Relaxed structures: In0.5Al0.3125Ga0.1875As/In0.5Ga0.5As0.5Sb0.5 on InP(001)

Each layer is strained to the substrate's lattice, and an alloy is one quasirandom cell.

A superlattice of the two layers (Al9As36Ga17In22Sb12), relaxed in r2SCAN:
96
Lattice="8.3226 0 0 0 8.3226 0 0 0 36.4459" pbc="T T T"
Al 0 4.159 0.737
Al 4.149 4.247 0.687
Al 4.133 8.23 0.712
In 0.036 0.01 0.793
As 2.092 4.143 2.112
As 6.223 4.253 2.057
As 6.118 8.22 2.169
As 2.216 0.003 2.263
Al 2.128 2.113 3.58
In 6.178 2.107 3.6
Ga 2.106 6.196 3.555
Ga 6.207 6.203 3.568
As 0.001 6.232 4.875
As 0.108 2.077 4.966
As 4.152 6.124 4.986
As 4.032 2.186 5.122
In 0.04 4.187 6.515
Al 4.129 4.196 6.526
In 0.045 8.284 6.51
In 4.124 8.274 6.524
As 6.139 4.164 7.923
As 6.25 0.004 8.04
As 2.193 4.267 8.044
As 2.081 8.216 8.162
In 2.12 2.115 9.575
In 6.203 2.123 9.569
Ga 2.119 6.204 9.567
In 6.212 6.207 9.561
As 0.11 6.119 10.982
As 0 2.201 11.105
As 4.059 6.241 11.099
As 4.163 2.075 11.225
Al 0.047 4.202 12.516
Al 4.13 4.195 12.505
In 0.037 8.282 12.475
Al 4.131 8.282 12.526
As 6.239 4.279 13.807
As 2.102 4.168 13.945
As 6.16 8.209 13.912
As 2.17 -0.001 14.018
Al 2.111 2.096 15.348
In 6.226 2.115 15.317
Ga 6.217 6.208 15.338
Ga 2.115 6.232 15.362
As 8.32 6.181 16.684
As 0.104 2.15 16.758
As 4.072 2.082 16.828
As 4.174 6.236 16.778
Ga 0.077 4.189 18.134
Ga 4.103 4.169 18.158
Ga 4.158 8.316 18.195
In 8.321 8.303 18.26
As 2.092 4.212 19.551
As 6.108 0.045 19.717
Sb 6.249 4.114 19.673
As 2.213 8.279 19.673
In 2.126 2.124 21.123
Ga 6.179 1.987 21.201
In 2.182 6.202 21.263
In 6.143 6.325 21.368
Sb 8.244 2.007 22.779
Sb 4.227 2.154 22.926
As 4.128 6.185 23.028
Sb 0.039 6.296 22.992
Ga 4.201 4.249 24.501
In 8.257 4.079 24.595
In 4.117 8.261 24.614
In 0.086 0.077 24.766
Sb 2.198 4.082 26.167
As 2.152 0.07 26.333
Sb 6.101 4.203 26.313
Sb 6.211 8.294 26.437
Ga 2.233 2.02 27.781
Ga 6.087 2.12 27.891
In 2.099 6.285 27.878
Ga 6.21 6.209 28.01
Sb 0.029 2.159 29.242
As 4.127 2.055 29.368
As 8.249 6.174 29.382
As 4.224 6.274 29.461
Ga 4.1 4.143 30.73
Ga 0.07 4.227 30.843
Ga 4.187 0.029 30.857
In 8.268 8.277 30.939
As 2.13 4.197 32.187
Sb 6.197 4.093 32.314
As 2.198 8.3 32.29
As 6.099 0.066 32.438
In 2.115 2.115 33.785
Ga 6.175 2.02 33.912
In 2.223 6.219 33.869
In 6.08 6.292 34.016
Sb 8.252 2.145 35.484
Sb 0.039 6.18 35.546
Sb 4.197 2.074 35.616
As 4.096 6.245 35.719
